Relaxed crystal structures

AuSiAs (R3m), relaxed in r2SCAN:
{"group": "R3m", "cell": {"a": 3.65, "c": 17.675}, "sites": [["Au", "3a", 0, 0, 0], ["Si", "3a", 0, 0, 0.1309], ["As", "3a", 0, 0, 0.8592]]}

CaGa2Si2As2 (R-3m), relaxed in r2SCAN:
{"group": "R-3m", "cell": {"a": 3.938, "c": 34.472}, "sites": [["Ca", "3a", 0, 0, 0], ["As", "6c", 0, 0, 0.3895], ["Ga", "6c", 0, 0, 0.247], ["Si", "6c", 0, 0, 0.1773]]}

NaGaSi3As2 (R3m), relaxed in r2SCAN:
{"group": "R3m", "cell": {"a": 3.849, "c": 35.835}, "sites": [["Na", "3a", 0, 0, 0], ["As", "3a", 0, 0, 0.3866], ["Ga", "3a", 0, 0, 0.7473], ["Si", "3a", 0, 0, 0.8153], ["Si", "3a", 0, 0, 0.17], ["Si", "3a", 0, 0, 0.235], ["As", "3a", 0, 0, 0.5974]]}

LiGaSi5As6 (P31m), relaxed in r2SCAN:
{"group": "P31m", "cell": {"a": 6.433, "c": 8.342}, "sites": [["Li", "1a", 0, 0, 0], ["Ga", "1a", 0, 0, 0.3441], ["Si", "1a", 0, 0, 0.6223], ["Si", "2b", "1/3", "2/3", 0.3385], ["Si", "2b", "1/3", "2/3", 0.6221], ["As", "3c", 0.3441, 0, 0.2154], ["As", "3c", 0.6659, 0, 0.7512]]}

Si7As5 (P2/m), relaxed in r2SCAN:
{"group": "P2/m", "cell": {"a": 13.855, "b": 3.703, "c": 12.358, "beta": 109.19}, "sites": [["Si", "2m", 0.9257, 0, 0.2957], ["Si", "2m", 0.7806, 0, 0.1299], ["Si", "2n", 0.9294, 0.5, 0.4123], ["Si", "2n", 0.9741, 0.5, 0.0812], ["Si", "2n", 0.629, 0.5, 0.2543], ["Si", "2n", 0.7628, 0.5, 0.4297], ["Si", "2m", 0.5429, 0, 0.4328], ["As", "2m", 0.0525, 0, 0.2024], ["As", "2n", 0.7923, 0.5, 0.0128], ["As", "2m", 0.6111, 0, 0.1294], ["As", "2n", 0.4802, 0.5, 0.3072], ["As", "2m", 0.726, 0, 0.533]]}

Si7As5 (P2/m), relaxed in r2SCAN:
{"group": "P2/m", "cell": {"a": 21.304, "b": 3.7, "c": 14.64, "beta": 96.4}, "sites": [["Si", "2m", 0.0821, 0, 0.1287], ["Si", "2m", 0.1047, 0, 0.2901], ["Si", "2n", 0.0208, 0.5, 0.0791], ["Si", "2n", 0.218, 0.5, 0.1915], ["Si", "2n", 0.9701, 0.5, 0.3355], ["Si", "2n", 0.9399, 0.5, 0.1773], ["Si", "2m", 0.8353, 0, 0.3026], ["Si", "2m", 0.5473, 0, 0.6548], ["Si", "2m", 0.5456, 0, 0.8154], ["Si", "2n", 0.4976, 0.5, 0.5815], ["Si", "2n", 0.6738, 0.5, 0.7571], ["Si", "2n", 0.4045, 0.5, 0.8008], ["Si", "2n", 0.3973, 0.5, 0.6392], ["Si", "2m", 0.2749, 0, 0.7288], ["As", "2m", 0.189, 0, 0.0912], ["As", "2n", 0.1725, 0.5, 0.3334], ["As", "2m", 0.0303, 0, 0.398], ["As", "2n", 0.8717, 0.5, 0.3975], ["As", "2m", 0.8693, 0, 0.1504], ["As", "2m", 0.6589, 0, 0.6521], ["As", "2n", 0.6074, 0.5, 0.8782], ["As", "2m", 0.4509, 0, 0.8851], ["As", "2n", 0.2979, 0.5, 0.8308], ["As", "2m", 0.3296, 0, 0.5926]]}

GeSi5As4 (C2/m), relaxed in r2SCAN:
{"group": "C2/m", "cell": {"a": 20.166, "b": 3.726, "c": 12.801, "beta": 96.47}, "sites": [["Si", "4i", 0.8475, 0, 0.4766], ["Si", "4i", 0.7573, 0, 0.3459], ["Si", "4i", 0.4563, 0, 0.3054], ["Si", "4i", 0.3583, 0, 0.1855], ["Si", "4i", 0.9828, 0, 0.0844], ["Ge", "4i", 0.9576, 0, 0.42], ["As", "4i", 0.349, 0, 0.5919], ["As", "4i", 0.2472, 0, 0.2289], ["As", "4i", 0.5354, 0, 0.1797], ["As", "4i", 0.8635, 0, 0.0687]]}

GeSi7As6 (C2/m), relaxed in r2SCAN:
{"group": "C2/m", "cell": {"a": 45.669, "b": 3.708, "c": 8.073, "beta": 92.66}, "sites": [["Si", "4i", 0.9878, 0, 0.8692], ["Si", "4i", 0.5491, 0, 0.6649], ["Si", "4i", 0.5702, 0, 0.9365], ["Si", "4i", 0.1135, 0, 0.6793], ["Si", "4i", 0.1645, 0, 0.667], ["Si", "4i", 0.7109, 0, 0.4203], ["Si", "4i", 0.7274, 0, 0.6981], ["Ge", "4i", 0.0173, 0, 0.627], ["As", "4i", 0.5438, 0, 0.1805], ["As", "4i", 0.5938, 0, 0.5214], ["As", "4i", 0.1031, 0, 0.9672], ["As", "4i", 0.6823, 0, 0.8322], ["As", "4i", 0.1782, 0, 0.3823], ["As", "4i", 0.256, 0, 0.7982]]}

GeSi7As6 (C2/m), relaxed in r2SCAN0:
{"group": "C2/m", "cell": {"a": 45.439, "b": 3.693, "c": 8.044, "beta": 92.58}, "sites": [["Si", "4i", 0.9878, 0, 0.869], ["Si", "4i", 0.549, 0, 0.6641], ["Si", "4i", 0.5701, 0, 0.9359], ["Si", "4i", 0.1134, 0, 0.6794], ["Si", "4i", 0.1646, 0, 0.6669], ["Si", "4i", 0.711, 0, 0.4205], ["Si", "4i", 0.7275, 0, 0.6983], ["Ge", "4i", 0.0173, 0, 0.6264], ["As", "4i", 0.5437, 0, 0.1792], ["As", "4i", 0.5938, 0, 0.5224], ["As", "4i", 0.1029, 0, 0.9663], ["As", "4i", 0.6823, 0, 0.8313], ["As", "4i", 0.1783, 0, 0.3833], ["As", "4i", 0.2559, 0, 0.7972]]}

Ge2Si5As5 (P2/m), relaxed in r2SCAN0:
{"group": "P2/m", "cell": {"a": 21.341, "b": 3.713, "c": 14.937, "beta": 97.8}, "sites": [["Si", "2m", 0.0817, 0, 0.1341], ["Si", "2m", 0.104, 0, 0.2923], ["Ge", "2n", 0.02, 0.5, 0.0808], ["Si", "2n", 0.216, 0.5, 0.1962], ["Si", "2n", 0.9691, 0.5, 0.335], ["Ge", "2n", 0.9362, 0.5, 0.1767], ["Si", "2m", 0.8344, 0, 0.3], ["Si", "2m", 0.5492, 0, 0.6556], ["Si", "2m", 0.5487, 0, 0.8121], ["Ge", "2n", 0.4981, 0.5, 0.5818], ["Si", "2n", 0.6754, 0.5, 0.7536], ["Si", "2n", 0.4064, 0.5, 0.7994], ["Ge", "2n", 0.3954, 0.5, 0.6382], ["Si", "2m", 0.2759, 0, 0.7278], ["As", "2m", 0.1867, 0, 0.0986], ["As", "2n", 0.1717, 0.5, 0.3341], ["As", "2m", 0.0298, 0, 0.3955], ["As", "2n", 0.8717, 0.5, 0.3928], ["As", "2m", 0.8627, 0, 0.1501], ["As", "2m", 0.6592, 0, 0.6518], ["As", "2n", 0.6112, 0.5, 0.8721], ["As", "2m", 0.4553, 0, 0.8795], ["As", "2n", 0.3008, 0.5, 0.8272], ["As", "2m", 0.3243, 0, 0.592]]}

Ge2SiAs2 (C2/m), relaxed in r2SCAN0:
{"group": "C2/m", "cell": {"a": 20.281, "b": 3.758, "c": 13.072, "beta": 96.28}, "sites": [["Ge", "4i", 0.8468, 0, 0.4774], ["Si", "4i", 0.7561, 0, 0.3468], ["Ge", "4i", 0.4568, 0, 0.3078], ["Si", "4i", 0.3578, 0, 0.1883], ["Ge", "4i", 0.9834, 0, 0.0865], ["Ge", "4i", 0.9585, 0, 0.4226], ["As", "4i", 0.3494, 0, 0.5947], ["As", "4i", 0.2486, 0, 0.2341], ["As", "4i", 0.5371, 0, 0.1821], ["As", "4i", 0.8621, 0, 0.0756]]}

Si3As (C2/m), relaxed in r2SCAN0:
{"group": "C2/m", "cell": {"a": 16.438, "b": 3.757, "c": 11.646, "beta": 104.87}, "sites": [["Si", "4i", 0.9633, 0, 0.8982], ["Si", "4i", 0.2949, 0, 0.6801], ["Si", "4i", 0.962, 0, 0.5723], ["Si", "4i", 0.6241, 0, 0.4577], ["Si", "4i", 0.2918, 0, 0.3467], ["Si", "4i", 0.9495, 0, 0.2346], ["As", "4i", 0.6432, 0, 0.8136], ["As", "4i", 0.6287, 0, 0.1177]]}

GeSi8As7 (P2/m), relaxed in r2SCAN0:
{"group": "P2/m", "cell": {"a": 25.941, "b": 3.691, "c": 8.062, "beta": 93.27}, "sites": [["Si", "2m", 0.9786, 0, 0.8683], ["Si", "2n", 0.0859, 0.5, 0.6678], ["Si", "2n", 0.1227, 0.5, 0.9404], ["Si", "2m", 0.1987, 0, 0.6873], ["Si", "2m", 0.2886, 0, 0.6839], ["Si", "2n", 0.3723, 0.5, 0.4521], ["Si", "2n", 0.3978, 0.5, 0.7304], ["Si", "2m", 0.5128, 0, 0.6419], ["Ge", "2m", 0.0302, 0, 0.6277], ["As", "2n", 0.0765, 0.5, 0.1818], ["As", "2n", 0.1644, 0.5, 0.5293], ["As", "2m", 0.1802, 0, 0.9728], ["As", "2n", 0.3176, 0.5, 0.8531], ["As", "2m", 0.3156, 0, 0.4041], ["As", "2m", 0.4467, 0, 0.8329], ["As", "2n", 0.4367, 0.5, 0.2577]]}

GeSi8As7 (P2/m), relaxed in r2SCAN:
{"group": "P2/m", "cell": {"a": 26.072, "b": 3.707, "c": 8.082, "beta": 93.41}, "sites": [["Si", "2m", 0.9786, 0, 0.8683], ["Si", "2n", 0.0861, 0.5, 0.6687], ["Si", "2n", 0.1229, 0.5, 0.9417], ["Si", "2m", 0.1989, 0, 0.688], ["Si", "2m", 0.2886, 0, 0.6846], ["Si", "2n", 0.3722, 0.5, 0.4518], ["Si", "2n", 0.3978, 0.5, 0.7304], ["Si", "2m", 0.5129, 0, 0.6419], ["Ge", "2m", 0.0304, 0, 0.6283], ["As", "2n", 0.0767, 0.5, 0.1837], ["As", "2n", 0.1644, 0.5, 0.5287], ["As", "2m", 0.1807, 0, 0.9748], ["As", "2n", 0.3179, 0.5, 0.8548], ["As", "2m", 0.3152, 0, 0.4033], ["As", "2m", 0.4469, 0, 0.8341], ["As", "2n", 0.4365, 0.5, 0.2564]]}

GeSi8As7 (P2/m), relaxed in r2SCAN:
{"group": "P2/m", "cell": {"a": 13.574, "b": 3.7, "c": 19.362, "beta": 122.03}, "sites": [["Si", "2m", 0.1237, 0, 0.1513], ["Si", "2m", 0.3111, 0, 0.27], ["Ge", "2n", 0.0929, 0.5, 0.0666], ["Si", "2n", 0.1176, 0.5, 0.2993], ["Si", "2n", 0.4404, 0.5, 0.1823], ["Si", "2n", 0.2624, 0.5, 0.0576], ["Si", "2m", 0.478, 0, 0.0507], ["Si", "2n", 0.0946, 0.5, 0.4111], ["Si", "2m", 0.9067, 0, 0.4442], ["As", "2m", 0.0112, 0, 0.2126], ["As", "2n", 0.3222, 0.5, 0.3523], ["As", "2m", 0.4873, 0, 0.2719], ["As", "2n", 0.5753, 0.5, 0.1399], ["As", "2m", 0.2695, 0, 0.9824], ["As", "2m", 0.2072, 0, 0.4964], ["As", "2n", 0.8877, 0.5, 0.36]]}
